Relaxed surfaces of Mn3Cu2As3 (I4/mmm)

Miller indices refer to the conventional cell with roughly a = 3.8 Å, c = 17.8 Å. A slab's termination, or an adsorbate's site, needn't be the most stable one. Unless it was free, the lattice is the bulk crystal's, which may come from another functional.

A (001) slab (6 As, 4 Cu and 6 Mn atoms, net moment 9.3 μB), relaxed in r2SCAN with the first 6 atoms held:
16
Lattice="3.761 0 0 0 3.761 0 0 0 30.0526" pbc="T T F"
Cu 1.88 0 11.705
Cu 0 1.88 11.705
As 1.88 1.88 13.429
Mn 0 0 13.782
As 0 0 16.271
Mn 1.88 1.88 16.271
As 1.88 1.88 7.036
Mn 0 0 7.417
Mn 1.88 1.88 9.528
As 0 0 10.035
Mn 0 0 18.75
As 1.88 1.88 19.169
Cu 1.88 0 20.85
Cu 0 1.88 20.85
As 0 0 22.723
Mn 1.88 1.88 22.794

A (112) slab (12 As, 8 Cu and 12 Mn atoms, net moment 17.4 μB), relaxed in r2SCAN with the first 16 atoms held:
32
Lattice="5.3188 0 0 0 9.5101 0 0 0 23.5294" pbc="T T F"
As 2.659 4.551 9.693
Mn 0 4.89 9.792
Cu 1.33 2.524 10.488
Cu 3.989 2.524 10.488
As 0 7.279 10.488
Mn 2.659 7.279 10.488
Mn 0 0.158 11.184
As 2.659 0.498 11.283
As 0 3.807 12.247
Mn 2.659 4.146 12.345
Cu 1.33 1.78 13.041
Cu 3.989 1.78 13.041
Mn 0 6.535 13.041
As 2.659 6.535 13.041
Mn 2.659 8.925 13.737
As 0 9.264 13.836
As 0 5.082 7.068
Mn 2.659 5.546 7.311
As 2.659 7.959 7.942
Cu 1.328 3.242 8.014
Cu 3.991 3.242 8.014
Mn 0 7.517 7.951
Mn 2.659 0.884 8.6
As 0 1.252 8.627
As 2.659 3.052 14.902
Mn 0 3.42 14.929
Cu 1.331 1.063 15.515
Cu 3.988 1.063 15.515
As 0 5.856 15.588
Mn 2.659 6.298 15.579
Mn 0 8.269 16.218
As 2.659 8.733 16.461

A (101) slab (18 As, 12 Cu and 18 Mn atoms, net moment 28.2 μB), relaxed in r2SCAN:
48
Lattice="7.5219 0 0 -1.8805 9.3223 0 0 0 25.331" pbc="T T F"
As 3.683 3.929 7.332
As -0.035 3.007 7.516
Cu 1.614 4.655 8.243
Cu 5.797 4.541 8.284
Mn 5.066 1.994 8.378
Mn 3.749 6.351 8.537
Mn -0.026 6.622 8.871
Mn -0.104 1.066 9.042
Mn 2.187 2.259 8.986
As 3.658 8.843 8.955
As 0.046 9.048 9.042
Cu -0.008 3.828 9.936
Cu 3.817 4.038 9.935
As 5.648 5.744 10.388
As 1.88 5.813 10.367
Mn 1.873 8.647 10.838
Mn 5.623 8.322 10.861
As 3.777 2.037 11.313
As 0.001 1.96 11.467
Cu 1.876 3.653 11.675
Cu 5.669 3.655 11.788
Mn 0 5.696 12.217
Mn 3.768 5.734 12.235
As 0 8.184 12.665
As 3.761 8.184 12.665
Mn 1.88 1.35 13.114
Mn 5.635 1.313 13.096
Cu 3.734 3.392 13.543
Cu 0.004 3.393 13.656
As 1.879 5.087 13.864
As 5.625 5.01 14.018
Mn 5.649 7.721 14.493
Mn 1.899 8.046 14.47
As 3.755 1.303 14.943
As 0.001 1.234 14.964
Cu 5.585 3.008 15.396
Cu 1.889 3.218 15.395
Mn -0.306 4.787 16.345
Mn 1.984 5.981 16.289
As -0.046 7.321 16.289
As 3.864 7.526 16.376
Mn 1.907 0.424 16.46
Mn 5.654 0.695 16.794
Cu 3.606 2.505 17.047
Mn 4.337 5.052 16.953
Cu 0.267 2.391 17.088
As 1.915 4.039 17.815
As 5.72 3.117 17.999

A (114) slab (30 As, 20 Cu and 30 Mn atoms, net moment 44 μB), relaxed in r2SCAN with the first 24 atoms held:
80
Lattice="5.3188 0 0 0 21.1338 0 0 0 25.7697" pbc="T T F"
As 0 9.007 10.868
As 2.659 19.574 10.868
As 0 5.212 11.736
Mn 2.659 5.212 11.736
Mn 0 15.779 11.736
As 2.659 15.779 11.736
As 0 1.418 12.603
As 2.659 11.985 12.603
Mn 2.659 1.723 12.781
Mn 0 12.29 12.781
Cu 1.33 9.827 12.885
Cu 3.989 9.827 12.885
Cu 1.33 20.394 12.885
Cu 3.989 20.394 12.885
Mn 0 7.363 12.989
Mn 2.659 17.93 12.989
As 2.659 7.668 13.166
As 0 18.235 13.166
Mn 0 3.874 14.034
As 2.659 3.874 14.034
As 0 14.441 14.034
Mn 2.659 14.441 14.034
As 2.659 0.08 14.901
As 0 10.646 14.901
As 0 7.792 7.197
Mn 2.659 8.088 7.508
As 0 3.927 7.868
As 2.659 14.456 7.873
Mn 2.659 4.238 8.206
Mn 0 9.993 8.344
Mn 0 14.834 8.27
Cu 1.329 1.922 8.36
Cu 3.99 1.922 8.36
Cu 1.306 12.476 8.391
Cu 4.013 12.476 8.391
As 0 20.966 8.441
As 2.659 10.452 8.477
Mn 2.659 20.813 8.541
Mn 0 6.191 9.195
Mn 2.659 16.58 9.318
As 0 17.026 9.428
As 2.659 6.431 9.454
As 2.659 2.736 10.372
Mn 0 3.115 10.422
As 0 13.296 10.386
Mn 2.659 13.639 10.463
Mn 0 19.273 10.535
Cu 1.29 0.595 10.64
Cu 4.028 0.595 10.64
Mn 2.659 8.7 10.611
Cu 1.34 11.124 10.614
Cu 3.979 11.124 10.614
Cu 1.29 19.058 15.13
Cu 4.028 19.058 15.13
Mn 0 0.381 15.234
Cu 1.34 8.529 15.156
Cu 3.979 8.529 15.156
Mn 2.659 10.953 15.159
Mn 2.659 6.014 15.306
Mn 0 16.538 15.348
As 0 6.357 15.384
As 2.659 16.917 15.398
As 0 2.627 16.342
As 2.659 13.222 16.316
Mn 2.659 3.074 16.451
Mn 0 13.462 16.575
Mn 2.659 19.974 17.229
As 2.659 9.201 17.292
As 0 19.821 17.329
Cu 1.306 7.178 17.379
Cu 4.013 7.178 17.379
Mn 0 9.66 17.426
Cu 1.329 17.731 17.41
Cu 3.99 17.731 17.41
Mn 0 4.82 17.5
Mn 2.659 15.415 17.564
As 2.659 5.197 17.897
As 0 15.727 17.901
Mn 2.659 11.566 18.261
As 0 11.861 18.572
